Relaxed structures from a DFT study of the Si vacancy at the threading edge (a-type) dislocation in SiC (P63mc)

They can include metastable forms and reference structures, such as a clean host or a free molecule. Learned potentials proposed many of the starting structures, and made any amorphous part.

The defect in the dipole's cell (C240Si239), relaxed in r2SCAN:
479
Lattice="13.9724 -16.1839 0.0157 16.7774 16.1839 -0.0009 0 0 10.0766" pbc="T T T"
Si 13.481 -11.268 0.013
Si 10.417 -11.24 0.018
Si 8.996 -8.571 0.013
Si 12.033 -8.59 0.011
Si 7.483 -5.973 0.006
Si 10.5 -5.937 0.008
Si 19.749 -5.726 0.016
Si 22.873 -5.711 0.015
Si 3.003 -3.276 0.005
Si 8.898 -3.326 0.01
Si 11.847 -3.198 0.007
Si 24.561 -3.035 0.02
Si 21.292 -2.868 0.029
Si 26.495 -0.408 0.023
Si 29.588 -0.445 0.015
Si 23.341 -0.273 0.046
Si 4.05 2.108 0.012
Si 7.66 2.104 0.021
Si 28.48 2.249 0.017
Si 25.446 2.308 0.018
Si 22.55 2.533 0.012
Si 24.181 5.049 0.012
Si 16.807 13.04 0
Si 13.74 13.077 -0.001
Si 4.796 -0.776 0.077
Si 7.102 -0.797 0.11
Si 19.147 -0.276 0.056
C 5.95 -3.479 1.849
C 16.881 2.374 1.841
C 19.766 2.533 1.831
C 18.179 5.083 1.849
C 14.836 -13.97 1.904
C 10.426 -11.252 1.9
C 13.491 -11.28 1.903
C 16.63 -11.314 1.91
C 8.995 -8.597 1.891
C 12.034 -8.607 1.897
C 15.113 -8.593 1.903
C 18.235 -8.559 1.908
C 21.335 -8.523 1.91
C 7.48 -6.011 1.878
C 10.496 -5.963 1.89
C 13.523 -5.909 1.897
C 16.608 -5.85 1.899
C 19.753 -5.703 1.915
C 22.878 -5.701 1.913
C 8.896 -3.357 1.886
C 3.014 -3.274 1.886
C 11.841 -3.225 1.895
C 14.871 -3.173 1.895
C 17.991 -3.068 1.9
C 24.597 -3.046 1.913
C 21.328 -2.802 1.923
C 4.661 -0.692 1.925
C 7.271 -0.75 1.94
C 1.825 -0.499 1.876
C 10.021 -0.539 1.883
C 12.957 -0.46 1.884
C 15.955 -0.409 1.883
C 26.521 -0.409 1.909
C 29.58 -0.448 1.902
C 23.434 -0.266 1.943
C 18.916 -0.199 1.859
C 4.111 2.093 1.897
C 7.523 2.065 1.904
C 10.795 2.22 1.889
C 28.496 2.246 1.904
C 13.902 2.291 1.872
C 25.465 2.317 1.91
C 22.55 2.504 1.886
C 5.826 4.82 1.894
C 8.989 4.897 1.899
C 12.118 4.98 1.884
C 15.181 5.024 1.868
C 24.189 5.02 1.898
C 21.206 5.114 1.881
C 22.725 7.643 1.878
C 10.47 7.694 1.891
C 13.571 7.7 1.881
C 16.623 7.704 1.872
C 19.66 7.678 1.874
C 21.197 10.208 1.873
C 18.177 10.319 1.879
C 12.05 10.404 1.889
C 15.138 10.373 1.882
C 16.811 13.025 1.886
C 13.755 13.065 1.89
Si 18.425 1.474 2.444
Si 13.196 -14.866 2.531
Si 11.916 -12.165 2.532
Si 15.017 -12.186 2.527
Si 10.499 -9.492 2.531
Si 13.563 -9.497 2.53
Si 16.673 -9.491 2.528
Si 19.794 -9.498 2.526
Si 8.996 -6.86 2.526
Si 5.945 -6.823 2.521
Si 12.024 -6.838 2.527
Si 15.089 -6.789 2.527
Si 18.213 -6.7 2.529
Si 21.318 -6.648 2.531
Si 4.442 -4.257 2.514
Si 7.448 -4.294 2.516
Si 10.411 -4.208 2.523
Si 13.401 -4.121 2.523
Si 16.495 -4.04 2.524
Si 26.116 -3.985 2.535
Si 19.704 -3.795 2.541
Si 22.916 -3.833 2.542
Si 5.961 -1.781 2.51
Si 8.712 -1.607 2.521
Si 3.178 -1.512 2.532
Si 11.56 -1.436 2.517
Si 14.544 -1.382 2.511
Si 17.64 -1.275 2.496
Si 24.868 -1.266 2.538
Si 27.986 -1.344 2.534
Si 5.736 0.956 2.467
Si 2.367 1.25 2.506
Si 9.306 1.191 2.502
Si 12.46 1.318 2.505
Si 15.5 1.37 2.492
Si 26.896 1.354 2.532
Si 4.216 3.913 2.501
Si 7.432 3.902 2.498
Si 10.608 4.025 2.505
Si 13.701 4.082 2.501
Si 16.725 4.13 2.488
Si 25.651 4.079 2.533
Si 19.702 4.245 2.486
Si 8.933 6.739 2.513
Si 12.039 6.787 2.51
Si 15.11 6.799 2.505
Si 18.14 6.817 2.503
Si 21.188 6.829 2.515
Si 24.23 6.758 2.522
Si 19.665 9.402 2.516
Si 10.464 9.529 2.517
Si 13.581 9.49 2.513
Si 16.64 9.459 2.513
Si 15.247 12.146 2.517
Si 18.261 12.07 2.519
Si 17.052 14.8 2.516
Si 23.876 1.501 2.563
Si 22.666 4.184 2.554
Si 21.628 -0.826 2.667
Si 21.125 1.601 2.668
C 5.947 -1.868 4.328
C 13.225 -14.868 4.431
C 11.932 -12.173 4.428
C 15.032 -12.19 4.427
C 10.502 -9.504 4.423
C 13.568 -9.505 4.426
C 16.676 -9.496 4.43
C 19.796 -9.513 4.435
C 8.993 -6.881 4.41
C 12.02 -6.852 4.419
C 5.942 -6.836 4.402
C 15.083 -6.798 4.427
C 18.211 -6.711 4.436
C 21.322 -6.665 4.439
C 4.436 -4.286 4.387
C 7.449 -4.327 4.392
C 10.405 -4.238 4.406
C 13.379 -4.137 4.418
C 16.474 -4.052 4.428
C 26.129 -3.973 4.438
C 19.706 -3.816 4.45
C 8.741 -1.686 4.402
C 3.219 -1.533 4.407
C 11.524 -1.464 4.413
C 14.507 -1.403 4.408
C 17.593 -1.311 4.397
C 28.016 -1.346 4.43
C 24.863 -1.217 4.432
C 5.663 1.045 4.413
C 9.281 1.185 4.419
C 2.396 1.255 4.418
C 12.421 1.307 4.411
C 15.486 1.359 4.395
C 26.893 1.353 4.427
C 18.483 1.484 4.356
C 4.218 3.922 4.412
C 7.423 3.876 4.413
C 10.597 4.012 4.41
C 13.689 4.067 4.401
C 16.729 4.113 4.386
C 25.661 4.069 4.43
C 19.728 4.236 4.361
C 8.928 6.722 4.417
C 24.223 6.74 4.409
C 12.036 6.774 4.41
C 15.11 6.787 4.4
C 18.143 6.803 4.389
C 21.206 6.803 4.394
C 19.667 9.383 4.395
C 10.471 9.513 4.422
C 13.586 9.486 4.411
C 16.647 9.451 4.401
C 15.268 12.14 4.41
C 18.278 12.059 4.399
C 17.095 14.787 4.413
C 22.936 -3.873 4.454
C 21.631 -1.063 4.511
C 23.693 1.611 4.52
C 22.696 4.045 4.505
Si 19.954 2.479 4.887
Si 13.508 -11.286 5.05
Si 16.637 -11.317 5.042
Si 12.039 -8.615 5.049
Si 15.116 -8.598 5.046
Si 18.237 -8.568 5.046
Si 21.335 -8.535 5.047
Si 7.475 -6.029 5.044
Si 10.49 -5.981 5.046
Si 13.514 -5.917 5.045
Si 16.602 -5.854 5.047
Si 19.753 -5.717 5.047
Si 5.945 -3.523 5.046
Si 8.887 -3.413 5.048
Si 3.038 -3.288 5.034
Si 11.815 -3.241 5.042
Si 14.844 -3.18 5.04
Si 17.976 -3.07 5.045
Si 4.778 -0.707 5.001
Si 12.909 -0.475 5.041
Si 15.924 -0.414 5.028
Si 18.925 -0.211 5.019
Si 7.519 2.026 5.038
Si 4.109 2.108 5.022
Si 10.778 2.212 5.033
Si 13.892 2.274 5.027
Si 16.919 2.346 5.018
Si 5.826 4.81 5.03
Si 8.982 4.874 5.024
Si 12.112 4.964 5.025
Si 15.181 5.004 5.02
Si 18.194 5.058 5.017
Si 21.203 5.087 5.048
Si 22.72 7.635 5.044
Si 10.472 7.678 5.03
Si 13.572 7.69 5.028
Si 16.627 7.691 5.026
Si 19.662 7.657 5.03
Si 21.194 10.194 5.039
Si 18.186 10.309 5.032
Si 12.055 10.404 5.035
Si 15.149 10.367 5.033
Si 16.84 13.016 5.036
Si 13.781 13.065 5.037
Si 14.862 -13.974 5.051
Si 10.444 -11.258 5.058
Si 8.997 -8.61 5.05
Si 22.89 -5.722 5.051
Si 24.599 -3.026 5.056
Si 21.364 -2.863 5.07
Si 7.251 -1.006 5.093
Si 9.96 -0.558 5.062
Si 1.9 -0.507 5.058
Si 29.631 -0.456 5.058
Si 26.541 -0.412 5.056
Si 23.339 -0.257 5.071
Si 28.515 2.242 5.056
Si 25.466 2.325 5.078
Si 24.219 5.021 5.073
C 22.841 2.688 5.17
C 22.655 2.576 6.672
C 19.831 2.541 6.801
C 14.856 -13.97 6.944
C 10.435 -11.25 6.943
C 13.499 -11.275 6.94
C 16.627 -11.309 6.938
C 9.003 -8.58 6.93
C 12.036 -8.599 6.936
C 15.113 -8.59 6.94
C 18.235 -8.574 6.946
C 21.337 -8.539 6.946
C 7.483 -5.996 6.918
C 10.49 -5.947 6.927
C 13.516 -5.901 6.935
C 16.608 -5.853 6.943
C 19.75 -5.734 6.949
C 5.948 -3.498 6.907
C 3.034 -3.283 6.903
C 8.864 -3.345 6.914
C 11.809 -3.219 6.926
C 14.854 -3.17 6.931
C 17.993 -3.077 6.943
C 5.123 -0.785 6.875
C 6.765 -0.805 6.889
C 2.027 -0.512 6.939
C 9.805 -0.545 6.939
C 12.873 -0.469 6.927
C 29.668 -0.454 6.945
C 15.918 -0.424 6.914
C 26.588 -0.419 6.945
C 18.955 -0.33 6.88
C 23.549 -0.336 6.933
C 4.106 2.113 6.926
C 7.596 2.094 6.934
C 10.815 2.231 6.928
C 28.525 2.243 6.943
C 13.909 2.284 6.916
C 16.921 2.338 6.895
C 25.505 2.301 6.949
C 5.836 4.801 6.932
C 9.006 4.906 6.92
C 12.128 4.985 6.918
C 15.191 5.019 6.907
C 18.193 5.094 6.893
C 24.212 5.061 6.936
C 21.194 5.183 6.9
C 10.476 7.692 6.926
C 13.577 7.703 6.919
C 16.628 7.712 6.91
C 19.656 7.702 6.906
C 22.728 7.673 6.917
C 21.195 10.221 6.911
C 18.183 10.331 6.912
C 12.052 10.407 6.93
C 15.148 10.381 6.92
C 16.841 13.029 6.919
C 13.772 13.068 6.927
C 22.876 -5.718 6.954
C 24.585 -3.046 6.956
C 21.299 -2.864 6.975
Si 4.572 -2.494 7.545
Si 17.32 0.57 7.545
Si 20.136 0.869 7.525
Si 22.35 0.875 7.493
Si 12.305 3.19 7.549
Si 15.362 3.24 7.539
Si 18.317 3.351 7.499
Si 21.226 3.481 7.495
Si 10.534 5.868 7.549
Si 13.636 5.912 7.544
Si 16.667 5.955 7.54
Si 15.108 8.606 7.549
Si 18.149 8.587 7.549
Si 13.348 -13.053 7.572
Si 16.519 -13.111 7.571
Si 11.99 -10.369 7.573
Si 15.081 -10.392 7.568
Si 18.231 -10.428 7.568
Si 8.97 -10.309 7.583
Si 7.491 -7.707 7.567
Si 10.521 -7.7 7.569
Si 13.565 -7.691 7.567
Si 16.66 -7.671 7.567
Si 19.778 -7.601 7.568
Si 22.879 -7.573 7.57
Si 5.954 -5.181 7.564
Si 8.96 -5.09 7.568
Si 11.964 -5.003 7.563
Si 15.019 -4.967 7.563
Si 18.128 -4.886 7.566
Si 24.483 -4.851 7.571
Si 21.305 -4.755 7.581
Si 7.335 -2.541 7.569
Si 10.243 -2.326 7.563
Si 13.254 -2.258 7.559
Si 16.327 -2.207 7.558
Si 26.245 -2.192 7.575
Si 19.506 -2.077 7.564
Si 23.055 -2.072 7.592
Si 3.75 0.34 7.567
Si 8.088 0.339 7.584
Si 0.552 0.442 7.562
Si 11.24 0.452 7.564
Si 14.308 0.502 7.555
Si 25.148 0.527 7.583
Si 28.198 0.472 7.576
Si 5.845 2.931 7.569
Si 9.141 3.097 7.554
Si 27.066 3.171 7.584
Si 24.132 3.333 7.557
Si 7.397 5.782 7.552
Si 19.669 5.99 7.555
Si 22.72 5.968 7.569
Si 21.19 8.512 7.558
Si 12.028 8.603 7.551
Si 19.725 11.157 7.554
Si 13.634 11.286 7.554
Si 16.703 11.259 7.552
Si 18.417 13.899 7.555
Si 15.374 13.956 7.556
C 7.493 -7.695 9.446
C 5.959 -5.152 9.434
C 4.516 -2.481 9.427
C 7.393 -2.5 9.436
C 3.559 0.368 9.435
C 8.281 0.378 9.441
C 11.344 0.475 9.446
C 14.393 0.523 9.444
C 17.448 0.595 9.419
C 20.415 0.871 9.405
C 22.051 0.88 9.398
C 12.339 3.209 9.447
C 15.39 3.262 9.423
C 24.076 3.317 9.43
C 18.331 3.366 9.382
C 21.217 3.519 9.371
C 13.647 5.926 9.44
C 16.677 5.966 9.425
C 19.68 6.004 9.433
C 22.726 5.977 9.44
C 21.197 8.522 9.438
C 15.107 8.615 9.442
C 18.148 8.594 9.437
C 19.713 11.162 9.443
C 16.689 11.269 9.446
C 18.368 13.911 9.446
C 14.426 -15.728 9.462
C 16.488 -13.103 9.474
C 13.309 -13.043 9.468
C 11.972 -10.363 9.465
C 15.068 -10.386 9.47
C 18.23 -10.43 9.475
C 8.949 -10.312 9.462
C 10.519 -7.695 9.457
C 13.565 -7.682 9.464
C 16.662 -7.667 9.469
C 19.776 -7.593 9.476
C 22.879 -7.566 9.476
C 8.976 -5.074 9.451
C 11.979 -4.988 9.459
C 15.035 -4.955 9.461
C 18.139 -4.876 9.467
C 21.305 -4.75 9.489
C 24.472 -4.842 9.473
C 10.292 -2.303 9.452
C 13.303 -2.242 9.456
C 16.375 -2.19 9.459
C 26.203 -2.183 9.474
C 19.557 -2.065 9.475
C 23.013 -2.062 9.495
C 28.118 0.486 9.468
C 25.028 0.552 9.476
C 5.848 2.889 9.466
C 9.171 3.113 9.461
C 27.021 3.181 9.47
C 7.397 5.784 9.46
C 10.544 5.88 9.454
C 12.027 8.612 9.451
C 13.618 11.295 9.45
C 15.328 13.965 9.451
Si 16.959 2.357 10.036
Si 19.84 2.54 10.043
Si 18.203 5.094 10.049
Si 14.809 -13.965 10.09
Si 16.612 -11.304 10.089
Si 15.111 -8.582 10.086
Si 18.235 -8.566 10.086
Si 21.336 -8.528 10.088
Si 13.528 -5.887 10.083
Si 16.619 -5.838 10.082
Si 5.948 -3.434 10.064
Si 14.892 -3.15 10.081
Si 18.026 -3.053 10.083
Si 1.898 -0.5 10.07
Si 9.944 -0.519 10.08
Si 12.963 -0.448 10.076
Si 16.024 -0.395 10.076
Si 10.867 2.245 10.073
Si 13.957 2.301 10.062
Si 5.836 4.801 10.071
Si 9.021 4.921 10.074
Si 12.146 4.998 10.067
Si 15.206 5.032 10.057
Si 21.202 5.176 10.074
Si 10.48 7.702 10.071
Si 13.58 7.712 10.066
Si 16.629 7.717 10.065
Si 19.658 7.715 10.075
Si 22.729 7.684 10.081
Si 21.2 10.242 10.077
Si 18.173 10.335 10.074
Si 12.043 10.415 10.072
Si 15.137 10.388 10.071

The defect in the dipole's cell (C240Si239), relaxed in r2SCAN:
479
Lattice="13.9724 -16.1839 0.0157 16.7774 16.1839 -0.0009 0 0 10.0766" pbc="T T T"
Si 10.382 -11.258 0.014
Si 8.976 -8.592 0.011
Si 7.487 -5.98 0.009
Si 10.505 -5.954 0.007
Si 3.018 -3.259 0.009
Si 8.922 -3.343 0.008
Si 9.979 -0.536 0.008
Si 26.481 -0.414 0.015
Si 29.585 -0.44 0.015
Si 4.033 2.115 0.008
Si 7.645 2.091 0.022
Si 28.454 2.246 0.013
Si 25.416 2.287 0.02
Si 22.513 2.542 0.045
Si 24.146 5.026 0.014
Si 21.167 5.212 0.02
Si 19.643 7.742 0.006
Si 22.719 7.684 0.011
Si 21.204 10.253 0.006
Si 18.172 10.358 0.003
Si 13.743 13.079 0.001
Si 16.813 13.053 0.003
Si 4.831 -0.762 0.076
Si 7.145 -0.811 0.113
C 19.041 -0.019 1.843
C 16.813 2.438 1.839
C 19.687 2.634 1.824
C 14.817 -13.963 1.904
C 10.391 -11.27 1.899
C 13.472 -11.278 1.902
C 16.608 -11.305 1.909
C 8.974 -8.621 1.892
C 12.025 -8.617 1.897
C 15.112 -8.581 1.902
C 18.229 -8.561 1.906
C 21.329 -8.547 1.908
C 7.487 -6.016 1.881
C 10.508 -5.985 1.89
C 13.54 -5.905 1.896
C 16.637 -5.825 1.898
C 22.904 -5.769 1.904
C 19.772 -5.728 1.908
C 5.975 -3.462 1.855
C 8.936 -3.392 1.883
C 3.038 -3.249 1.891
C 11.879 -3.238 1.895
C 14.922 -3.158 1.891
C 24.62 -3.091 1.908
C 18.075 -3.021 1.894
C 21.401 -2.958 1.885
C 7.362 -0.789 1.926
C 4.709 -0.66 1.931
C 10.078 -0.565 1.888
C 1.846 -0.486 1.878
C 13.019 -0.462 1.888
C 16.053 -0.375 1.888
C 26.528 -0.422 1.904
C 29.589 -0.443 1.903
C 23.451 -0.339 1.898
C 7.477 2.048 1.902
C 4.073 2.116 1.897
C 10.764 2.198 1.891
C 28.478 2.243 1.9
C 13.871 2.3 1.874
C 25.436 2.281 1.901
C 22.491 2.422 1.921
C 5.804 4.817 1.894
C 8.966 4.877 1.899
C 12.09 4.97 1.887
C 24.139 4.983 1.897
C 15.137 5.056 1.874
C 18.128 5.141 1.865
C 21.168 5.144 1.889
C 22.716 7.646 1.885
C 10.465 7.664 1.891
C 13.553 7.704 1.885
C 16.599 7.738 1.88
C 19.645 7.706 1.882
C 21.206 10.225 1.879
C 18.18 10.345 1.885
C 12.055 10.384 1.888
C 15.136 10.387 1.886
C 16.823 13.04 1.89
C 13.766 13.064 1.892
Si 13.182 -14.859 2.533
Si 11.89 -12.169 2.533
Si 14.996 -12.181 2.528
Si 10.481 -9.509 2.531
Si 13.556 -9.495 2.529
Si 16.662 -9.486 2.527
Si 19.782 -9.508 2.525
Si 8.996 -6.88 2.528
Si 5.949 -6.821 2.528
Si 12.037 -6.848 2.527
Si 15.108 -6.773 2.525
Si 18.223 -6.706 2.525
Si 21.331 -6.687 2.53
Si 7.47 -4.299 2.517
Si 4.464 -4.238 2.518
Si 10.447 -4.233 2.522
Si 13.443 -4.116 2.522
Si 16.552 -4.002 2.521
Si 22.983 -3.952 2.545
Si 26.144 -4.013 2.537
Si 19.751 -3.851 2.536
Si 6.018 -1.753 2.512
Si 8.777 -1.652 2.517
Si 3.213 -1.486 2.537
Si 11.618 -1.451 2.518
Si 14.628 -1.368 2.512
Si 24.921 -1.318 2.547
Si 28.001 -1.346 2.538
Si 17.791 -1.209 2.512
Si 5.647 1.026 2.482
Si 9.268 1.143 2.503
Si 2.344 1.267 2.51
Si 12.44 1.31 2.508
Si 26.885 1.347 2.539
Si 15.468 1.4 2.502
Si 18.343 1.613 2.468
Si 4.187 3.928 2.504
Si 7.404 3.891 2.499
Si 10.582 4.006 2.507
Si 25.607 4.047 2.537
Si 13.67 4.092 2.507
Si 16.673 4.192 2.501
Si 19.651 4.326 2.504
Si 8.923 6.715 2.515
Si 24.204 6.729 2.534
Si 12.029 6.773 2.514
Si 15.089 6.826 2.514
Si 18.114 6.869 2.516
Si 21.173 6.855 2.53
Si 19.668 9.429 2.524
Si 10.483 9.483 2.517
Si 13.586 9.488 2.517
Si 16.638 9.489 2.52
Si 18.278 12.095 2.524
Si 15.261 12.156 2.521
Si 17.067 14.813 2.52
Si 21.938 -1.284 2.634
Si 23.872 1.418 2.551
Si 20.956 1.601 2.586
Si 22.594 4.171 2.566
C 5.986 -1.846 4.329
C 13.226 -14.862 4.433
C 11.911 -12.176 4.428
C 15.014 -12.184 4.428
C 10.489 -9.52 4.423
C 13.567 -9.5 4.425
C 16.67 -9.489 4.429
C 19.786 -9.523 4.434
C 8.998 -6.899 4.414
C 12.039 -6.858 4.419
C 5.947 -6.834 4.408
C 15.11 -6.775 4.426
C 18.227 -6.712 4.432
C 21.335 -6.701 4.436
C 4.457 -4.267 4.391
C 7.471 -4.332 4.395
C 10.445 -4.259 4.407
C 13.43 -4.126 4.419
C 16.551 -3.995 4.427
C 26.168 -4.02 4.437
C 19.77 -3.845 4.439
C 8.8 -1.724 4.401
C 3.253 -1.509 4.413
C 11.583 -1.477 4.414
C 14.603 -1.383 4.41
C 28.054 -1.354 4.433
C 21.977 -1.313 4.38
C 24.98 -1.322 4.432
C 17.818 -1.2 4.405
C 5.621 1.08 4.42
C 9.255 1.156 4.421
C 2.384 1.27 4.42
C 12.386 1.3 4.413
C 26.921 1.339 4.433
C 15.404 1.388 4.402
C 23.888 1.386 4.43
C 20.906 1.457 4.414
C 18.26 1.645 4.373
C 4.194 3.933 4.413
C 7.399 3.862 4.414
C 10.571 3.997 4.412
C 25.617 4.03 4.43
C 13.653 4.076 4.408
C 22.582 4.101 4.448
C 16.652 4.189 4.398
C 19.634 4.332 4.377
C 8.919 6.699 4.418
C 24.2 6.703 4.424
C 12.028 6.76 4.414
C 15.086 6.819 4.408
C 21.171 6.843 4.405
C 18.109 6.867 4.399
C 19.667 9.418 4.401
C 10.494 9.465 4.421
C 13.596 9.481 4.414
C 16.646 9.485 4.407
C 15.287 12.148 4.413
C 18.296 12.084 4.404
C 17.117 14.801 4.416
C 22.998 -3.989 4.453
Si 13.486 -11.284 5.049
Si 16.616 -11.309 5.043
Si 12.03 -8.626 5.048
Si 15.116 -8.585 5.045
Si 18.232 -8.571 5.044
Si 21.33 -8.559 5.047
Si 7.484 -6.037 5.047
Si 10.503 -6.003 5.047
Si 13.535 -5.912 5.043
Si 16.637 -5.824 5.042
Si 19.777 -5.74 5.042
Si 5.972 -3.513 5.046
Si 3.061 -3.266 5.037
Si 11.855 -3.253 5.042
Si 14.902 -3.161 5.038
Si 18.083 -3.007 5.038
Si 4.817 -0.682 5.004
Si 12.962 -0.472 5.038
Si 16.016 -0.359 5.019
Si 23.473 -0.375 5.042
Si 19.098 0.094 4.999
Si 7.479 2.008 5.04
Si 4.081 2.124 5.027
Si 10.745 2.196 5.034
Si 13.834 2.284 5.034
Si 16.769 2.436 5.037
Si 19.65 2.631 5.01
Si 5.806 4.804 5.031
Si 8.96 4.855 5.026
Si 12.083 4.957 5.03
Si 15.125 5.048 5.031
Si 18.117 5.138 5.032
Si 21.154 5.12 5.04
Si 10.469 7.649 5.033
Si 22.71 7.631 5.049
Si 13.556 7.698 5.034
Si 16.601 7.734 5.036
Si 19.643 7.697 5.04
Si 21.204 10.21 5.043
Si 18.19 10.338 5.038
Si 12.07 10.377 5.037
Si 15.15 10.383 5.038
Si 16.855 13.033 5.039
Si 13.8 13.06 5.039
Si 14.847 -13.968 5.051
Si 10.401 -11.282 5.053
Si 8.973 -8.64 5.051
Si 22.92 -5.793 5.054
Si 8.925 -3.442 5.051
Si 24.649 -3.092 5.055
Si 21.455 -2.965 5.058
Si 7.32 -1.048 5.104
Si 10.002 -0.577 5.059
Si 1.918 -0.495 5.06
Si 29.647 -0.451 5.059
Si 26.581 -0.432 5.061
Si 28.506 2.234 5.055
Si 22.431 2.289 5.093
Si 25.444 2.26 5.061
Si 24.13 4.946 5.064
C 14.835 -13.965 6.945
C 10.393 -11.271 6.939
C 13.475 -11.275 6.939
C 16.608 -11.305 6.938
C 8.971 -8.625 6.933
C 12.025 -8.609 6.935
C 15.11 -8.58 6.938
C 18.229 -8.574 6.943
C 21.329 -8.556 6.946
C 7.488 -6.005 6.921
C 10.495 -5.969 6.929
C 13.533 -5.896 6.934
C 16.635 -5.824 6.939
C 19.764 -5.744 6.942
C 5.967 -3.495 6.908
C 8.892 -3.361 6.916
C 3.051 -3.266 6.908
C 11.843 -3.227 6.927
C 14.906 -3.148 6.931
C 18.073 -3.015 6.936
C 5.151 -0.777 6.877
C 6.799 -0.81 6.887
C 9.845 -0.56 6.937
C 2.033 -0.501 6.942
C 12.935 -0.47 6.925
C 16.045 -0.391 6.902
C 23.562 -0.414 6.9
C 29.661 -0.446 6.947
C 19.314 -0.209 6.85
C 4.088 2.12 6.929
C 7.582 2.085 6.937
C 10.798 2.221 6.931
C 28.488 2.241 6.944
C 13.878 2.297 6.924
C 25.426 2.271 6.943
C 16.851 2.397 6.918
C 19.699 2.655 6.879
C 5.818 4.795 6.932
C 8.987 4.894 6.922
C 12.102 4.982 6.923
C 24.117 4.951 6.944
C 15.15 5.05 6.918
C 18.136 5.155 6.908
C 21.155 5.206 6.905
C 10.467 7.674 6.929
C 13.559 7.712 6.925
C 16.602 7.749 6.918
C 19.637 7.731 6.914
C 22.716 7.668 6.924
C 21.2 10.232 6.916
C 12.052 10.399 6.931
C 15.142 10.398 6.925
C 18.182 10.355 6.917
C 16.848 13.044 6.923
C 13.775 13.072 6.929
C 22.888 -5.756 6.954
C 24.596 -3.064 6.951
C 21.343 -2.911 6.961
C 26.559 -0.42 6.951
C 22.373 2.309 6.964
Si 4.595 -2.484 7.549
Si 16.394 -2.18 7.548
Si 19.622 -2.027 7.527
Si 17.425 0.659 7.54
Si 20.481 1.111 7.495
Si 18.216 3.431 7.548
Si 13.317 -13.054 7.572
Si 16.497 -13.108 7.572
Si 11.954 -10.383 7.57
Si 15.061 -10.387 7.567
Si 18.214 -10.43 7.567
Si 7.479 -7.721 7.57
Si 10.5 -7.732 7.568
Si 13.558 -7.692 7.565
Si 16.663 -7.658 7.563
Si 19.775 -7.613 7.565
Si 5.963 -5.179 7.567
Si 8.97 -5.107 7.571
Si 11.974 -5.017 7.563
Si 15.041 -4.953 7.561
Si 18.165 -4.856 7.558
Si 24.485 -4.869 7.571
Si 21.326 -4.79 7.568
Si 7.363 -2.553 7.57
Si 10.272 -2.341 7.563
Si 13.293 -2.261 7.557
Si 26.243 -2.191 7.571
Si 23.043 -2.084 7.581
Si 3.76 0.345 7.568
Si 8.114 0.335 7.586
Si 0.547 0.447 7.564
Si 11.271 0.447 7.565
Si 14.36 0.525 7.553
Si 25.067 0.517 7.581
Si 28.175 0.473 7.576
Si 5.827 2.927 7.57
Si 9.122 3.087 7.557
Si 12.276 3.191 7.555
Si 23.958 3.168 7.585
Si 27 3.15 7.574
Si 15.306 3.276 7.556
Si 21.146 3.525 7.557
Si 7.38 5.769 7.552
Si 25.676 5.808 7.573
Si 10.513 5.856 7.552
Si 13.6 5.926 7.553
Si 16.621 6.001 7.553
Si 19.636 6.021 7.562
Si 22.69 5.954 7.572
Si 21.185 8.52 7.564
Si 8.903 8.585 7.556
Si 12.013 8.599 7.555
Si 15.086 8.629 7.556
Si 18.133 8.614 7.557
Si 19.732 11.172 7.559
Si 13.629 11.294 7.557
Si 16.702 11.277 7.557
Si 18.428 13.911 7.558
Si 15.375 13.965 7.557
C 7.483 -7.7 9.448
C 5.967 -5.147 9.439
C 4.537 -2.469 9.434
C 7.419 -2.511 9.433
C 3.574 0.37 9.438
C 8.314 0.373 9.441
C 11.375 0.467 9.447
C 14.43 0.533 9.447
C 17.49 0.631 9.42
C 20.479 0.917 9.384
C 15.35 3.291 9.433
C 18.271 3.426 9.408
C 21.18 3.556 9.422
C 13.613 5.937 9.446
C 16.635 6.002 9.436
C 19.646 6.033 9.441
C 22.7 5.979 9.447
C 21.189 8.533 9.446
C 15.084 8.633 9.448
C 18.13 8.618 9.445
C 19.718 11.178 9.449
C 18.378 13.92 9.449
C 14.428 -15.726 9.464
C 16.47 -13.1 9.475
C 13.288 -13.045 9.468
C 11.944 -10.374 9.463
C 15.051 -10.381 9.469
C 18.214 -10.431 9.474
C 10.505 -7.713 9.457
C 13.557 -7.683 9.463
C 16.662 -7.656 9.467
C 19.772 -7.603 9.472
C 22.873 -7.592 9.474
C 8.986 -5.088 9.451
C 11.988 -4.999 9.458
C 15.052 -4.947 9.46
C 18.165 -4.858 9.463
C 24.473 -4.865 9.471
C 21.319 -4.783 9.473
C 10.318 -2.316 9.452
C 13.333 -2.244 9.455
C 16.418 -2.172 9.454
C 26.202 -2.192 9.472
C 23.021 -2.105 9.477
C 19.612 -2.033 9.465
C 24.998 0.529 9.475
C 28.107 0.481 9.469
C 5.83 2.885 9.467
C 9.154 3.103 9.465
C 12.316 3.208 9.451
C 26.987 3.164 9.463
C 24.038 3.289 9.459
C 7.38 5.771 9.46
C 25.689 5.849 9.457
C 10.523 5.868 9.456
C 12.01 8.606 9.453
C 13.611 11.298 9.453
C 16.685 11.284 9.451
C 15.33 13.97 9.453
C 21.935 0.831 9.728
Si 16.918 2.403 10.046
Si 19.788 2.61 10.042
Si 14.79 -13.962 10.09
Si 13.457 -11.269 10.088
Si 16.592 -11.3 10.088
Si 12.02 -8.601 10.086
Si 15.104 -8.576 10.084
Si 18.227 -8.569 10.084
Si 21.328 -8.546 10.086
Si 13.539 -5.887 10.081
Si 16.636 -5.824 10.078
Si 19.761 -5.742 10.083
Si 22.884 -5.746 10.083
Si 5.968 -3.43 10.068
Si 11.874 -3.208 10.083
Si 14.927 -3.14 10.075
Si 24.575 -3.062 10.088
Si 18.076 -3.028 10.069
Si 21.331 -2.917 10.069
Si 1.907 -0.491 10.071
Si 13 -0.451 10.077
Si 16.07 -0.376 10.07
Si 23.325 -0.321 10.083
Si 19.187 -0.218 10.07
Si 10.851 2.233 10.077
Si 13.934 2.311 10.067
Si 5.818 4.795 10.07
Si 9.001 4.907 10.076
Si 12.121 4.994 10.072
Si 15.169 5.061 10.067
Si 18.161 5.149 10.07
Si 10.47 7.684 10.072
Si 13.561 7.72 10.072
Si 16.607 7.749 10.074
Si 12.043 10.404 10.073
Si 15.131 10.402 10.076
